Relaxed surfaces of ZrTi7N8 (Fm-3m)

Miller indices refer to the conventional cell with roughly a = 8.6 Å. A slab's termination, or an adsorbate's site, needn't be the most stable one. Unless it was free, the lattice is the bulk crystal's, which may come from another functional.

A (100) slab (16 N, 14 Ti and 2 Zr atoms), relaxed in r2SCAN with the first 16 atoms held:
32
Lattice="6.0591 0 0 0 6.0591 0 0 0 21.4789" pbc="T T F"
N 1.552 1.552 6.212
N 4.507 1.552 6.212
N 1.552 4.507 6.212
N 4.507 4.507 6.212
Zr 0 0 6.282
Ti 3.03 0 6.405
Ti 0 3.03 6.405
Ti 3.03 3.03 6.38
N 3.03 3.03 8.34
N 0 0 8.444
N 3.03 0 8.392
Ti 1.515 1.515 8.392
Ti 4.544 1.515 8.392
N 0 3.03 8.392
Ti 1.515 4.544 8.392
Ti 4.544 4.544 8.392
Ti 0 0 10.533
Ti 3.03 0 10.494
Ti 0 3.03 10.494
Zr 3.03 3.03 10.519
N 1.475 1.475 10.552
N 4.584 1.475 10.552
N 1.475 4.584 10.552
N 4.584 4.584 10.552
Ti 1.502 1.502 12.556
Ti 4.557 1.502 12.556
Ti 1.502 4.557 12.556
Ti 4.557 4.557 12.556
N 0 0 12.716
N 3.03 0 12.676
N 0 3.03 12.676
N 3.03 3.03 12.771

A (100) slab with H added as an adsorbate (1 H, 16 N, 14 Ti and 2 Zr atoms), relaxed in r2SCAN with the first 16 atoms held:
33
Lattice="6.0591 0 0 0 6.0591 0 0 0 21.4789" pbc="T T F"
N 3.03 3.03 6.202
N 0 0 6.268
N 3.03 0 6.291
N 0 3.03 6.291
Ti 1.503 1.503 6.424
Ti 4.556 1.503 6.424
Ti 1.503 4.556 6.424
Ti 4.556 4.556 6.424
Ti 0 0 8.444
Ti 3.03 0 8.444
N 1.478 1.478 8.444
N 4.581 1.478 8.444
Ti 0 3.03 8.444
Zr 3.03 3.03 8.444
N 1.478 4.581 8.444
N 4.581 4.581 8.444
N 0 0 10.607
N 3.03 0 10.59
Ti 1.467 1.467 10.562
Ti 4.592 1.467 10.562
N 0 3.03 10.59
Ti 1.467 4.592 10.562
Ti 4.592 4.592 10.562
N 3.03 3.03 10.657
Ti 3.029 0.001 12.568
Ti 0.001 3.029 12.568
Ti 3.029 3.029 12.571
N 1.547 1.547 12.716
N 4.512 1.547 12.716
N 1.547 4.513 12.716
N 4.513 4.513 12.717
Zr 0.001 0.001 13.061
H 0.003 0.004 14.965

A (100) slab with H added as an adsorbate (1 H, 16 N, 14 Ti and 2 Zr atoms), relaxed in r2SCAN with the first 16 atoms held:
33
Lattice="6.0591 0 0 0 6.0591 0 0 0 21.4789" pbc="T T F"
N 3.03 3.03 6.202
N 0 0 6.268
N 3.03 0 6.291
N 0 3.03 6.291
Ti 1.503 1.503 6.424
Ti 4.556 1.503 6.424
Ti 1.503 4.556 6.424
Ti 4.556 4.556 6.424
Ti 0 0 8.444
Ti 3.03 0 8.444
N 1.478 1.478 8.444
N 4.581 1.478 8.444
Ti 0 3.03 8.444
Zr 3.03 3.03 8.444
N 1.478 4.581 8.444
N 4.581 4.581 8.444
N 0 0 10.627
N 3.03 0 10.594
Ti 1.473 1.538 10.568
Ti 4.586 1.538 10.568
N 0 3.03 10.585
Ti 1.473 4.521 10.568
Ti 4.586 4.521 10.568
N 3.03 3.03 10.653
Ti 3.029 0 12.549
Ti 3.029 3.03 12.6
N 1.567 1.536 12.724
N 4.492 1.536 12.725
N 1.567 4.523 12.724
N 4.492 4.523 12.725
Zr 0 0 12.771
Ti 0.001 3.03 12.775
H 0.001 3.03 14.539

A (100) slab with OH added as an adsorbate (1 H, 16 N, 1 O, 14 Ti and 2 Zr atoms), relaxed in r2SCAN with the first 16 atoms held:
34
Lattice="6.0591 0 0 0 6.0591 0 0 0 21.4789" pbc="T T F"
N 3.03 3.03 6.202
N 0 0 6.268
N 3.03 0 6.291
N 0 3.03 6.291
Ti 1.503 1.503 6.424
Ti 4.556 1.503 6.424
Ti 1.503 4.556 6.424
Ti 4.556 4.556 6.424
Ti 0 0 8.444
Ti 3.03 0 8.444
N 1.478 1.478 8.444
N 4.581 1.478 8.444
Ti 0 3.03 8.444
Zr 3.03 3.03 8.444
N 1.478 4.581 8.444
N 4.581 4.581 8.444
N 0 0 10.639
N 3.029 0 10.579
Ti 1.464 1.464 10.554
Ti 4.595 1.464 10.554
N 0 3.029 10.579
Ti 1.464 4.595 10.554
Ti 4.595 4.595 10.554
N 3.029 3.029 10.657
Ti -0.001 3.029 12.545
Ti 3.029 6.058 12.545
Ti 3.029 3.029 12.559
N 1.545 1.545 12.705
N 4.512 1.545 12.705
N 1.546 4.512 12.705
N 4.512 4.512 12.705
Zr 6.058 6.058 13.146
O 6.056 6.057 15.094
H 6.023 6.026 16.044

A (100) slab with OH added as an adsorbate (1 H, 16 N, 1 O, 14 Ti and 2 Zr atoms), relaxed in r2SCAN with the first 16 atoms held:
34
Lattice="6.0591 0 0 0 6.0591 0 0 0 21.4789" pbc="T T F"
N 1.552 1.552 6.212
N 4.507 1.552 6.212
N 1.552 4.507 6.212
N 4.507 4.507 6.212
Zr 0 0 6.282
Ti 3.03 0 6.405
Ti 0 3.03 6.405
Ti 3.03 3.03 6.38
N 3.03 3.03 8.34
N 0 0 8.444
N 3.03 0 8.392
Ti 1.515 1.515 8.392
Ti 4.544 1.515 8.392
N 0 3.03 8.392
Ti 1.515 4.544 8.392
Ti 4.544 4.544 8.392
Zr 3.047 3.047 10.53
Ti 6.036 3.056 10.495
Ti 3.056 6.036 10.495
Ti 6.036 6.036 10.53
N 1.477 1.477 10.569
N 4.583 1.475 10.554
N 1.475 4.582 10.554
N 4.582 4.582 10.578
Ti 1.499 1.499 12.542
N 3.01 0.004 12.631
Ti 4.563 1.482 12.553
N 0.004 3.01 12.631
Ti 1.481 4.562 12.553
N 0.006 0.005 12.694
N 3.007 3.007 12.762
Ti 4.539 4.537 12.911
O 4.58 4.579 14.758
H 4.015 4.024 15.3

A (100) slab (16 N, 14 Ti and 2 Zr atoms), relaxed in r2SCAN with the first 16 atoms held:
32
Lattice="6.0591 0 0 0 6.0591 0 0 0 21.4789" pbc="T T F"
N 3.03 3.03 6.202
N 0 0 6.268
N 3.03 0 6.291
N 0 3.03 6.291
Ti 1.503 1.503 6.424
Ti 4.556 1.503 6.424
Ti 1.503 4.556 6.424
Ti 4.556 4.556 6.424
Ti 0 0 8.444
Ti 3.03 0 8.444
N 1.478 1.478 8.444
N 4.581 1.478 8.444
Ti 0 3.03 8.444
Zr 3.03 3.03 8.444
N 1.478 4.581 8.444
N 4.581 4.581 8.444
N 0 0 10.605
N 3.029 0 10.587
Ti 1.507 1.508 10.568
Ti 4.551 1.508 10.568
N -0.001 3.029 10.587
N 3.029 3.03 10.647
Ti 1.507 4.551 10.567
Ti 4.551 4.552 10.568
Ti 3.029 0 12.573
Ti 3.027 3.03 12.593
Ti 6.058 3.028 12.573
Zr 0 6.058 12.732
N 1.551 1.552 12.765
N 4.507 1.551 12.765
N 1.552 4.505 12.765
N 4.506 4.506 12.765
